Relaxed crystal structures

KGaSnO4 (P21/m), relaxed in r2SCAN:
{"group": "P2_1/m", "cell": {"a": 5.272, "b": 6.154, "c": 6.592, "beta": 104.68}, "sites": [["K", "2e", 0.1802, 0.25, 0.4959], ["Ga", "2e", -0.0043, 0.25, -0.0121], ["Sn", "2b", 0.5, 0, 0], ["O", "2e", 0.3754, 0.25, 0.1618], ["O", "2e", 0.3815, 0.75, 0.1686], ["O", "4f", 0.8909, 0.0014, 0.1619]]}

KGaSnO4 (Pmmn), relaxed in r2SCAN:
{"group": "Pmmn", "origin": 2, "cell": {"a": 6.154, "b": 12.755, "c": 5.272}, "sites": [["K", "2a", 0.25, 0.25, 0.5264], ["K", "2b", 0.75, 0.25, 0.1636], ["Ga", "4e", 0.25, -0.0053, 0.4994], ["Sn", "4c", 0, 0, 0], ["O", "4e", 0.25, 0.081, 0.8244], ["O", "4e", 0.75, 0.0842, 0.8281], ["O", "8g", 0.0012, 0.0809, 0.3397]]}

NaGaSnO4 (P21/m), relaxed in r2SCAN:
{"group": "P2_1/m", "cell": {"a": 5.237, "b": 6.126, "c": 5.904, "beta": 105.89}, "sites": [["Na", "2e", 0.1669, 0.25, 0.4927], ["Ga", "2e", -0.0074, 0.25, -0.0205], ["Sn", "2b", 0.5, 0, 0], ["O", "2e", 0.3728, 0.25, 0.179], ["O", "2e", 0.3903, 0.75, 0.1902], ["O", "4f", 0.8971, 0.0021, 0.1855]]}

KGaSnO4 (C2/m), relaxed in r2SCAN:
{"group": "C2/m", "cell": {"a": 13.194, "b": 6.153, "c": 5.269, "beta": 104.37}, "sites": [["K", "4i", 0.2508, 0, 0.181], ["Ga", "2a", 0, 0, 0], ["Ga", "2b", 0, 0.5, 0], ["Sn", "4h", 0, 0.2494, 0.5], ["O", "4i", 0.0821, 0, 0.3758], ["O", "4i", 0.0829, 0.5, 0.3791], ["O", "8j", 0.0808, 0.2502, 0.8901]]}

KGaSnO4 (Pmc21), relaxed in r2SCAN:
{"group": "Pmc2_1", "cell": {"a": 3.074, "b": 11.232, "c": 9.752}, "sites": [["K", "2a", 0, 0.3987, 0.756], ["K", "2b", 0.5, 0.0876, 0.2426], ["Ga", "2a", 0, 0.8549, 0.4274], ["Ga", "2a", 0, 0.3614, 0.4312], ["Sn", "2b", 0.5, 0.6475, 0.5849], ["Sn", "2b", 0.5, 0.143, 0.561], ["O", "2a", 0, 0.8874, 0.2016], ["O", "2a", 0, 0.2337, 0.1155], ["O", "2a", 0, 0.5356, 0.5229], ["O", "2a", 0, 0.18, 0.4259], ["O", "2b", 0.5, 0.6053, 0.7979], ["O", "2b", 0.5, 0.2537, 0.8964], ["O", "2b", 0.5, 0.9658, 0.4763], ["O", "2b", 0.5, 0.3289, 0.5572]]}

KGaSnO4 (Pna21), relaxed in r2SCAN:
{"group": "Pna2_1", "cell": {"a": 8.562, "b": 9.393, "c": 5.822}, "sites": [["K", "4a", 0.5025, 0.2201, 0.75], ["Ga", "4a", 0.2187, 0.0718, 0.2254], ["Sn", "4a", 0.3016, 0.4264, 0.2211], ["O", "4a", 0.0162, 0.0317, 0.3094], ["O", "4a", 0.2595, 0.2413, 0.0798], ["O", "4a", 0.3068, 0.0577, 0.5135], ["O", "4a", 0.2948, 0.937, 0.0251]]}
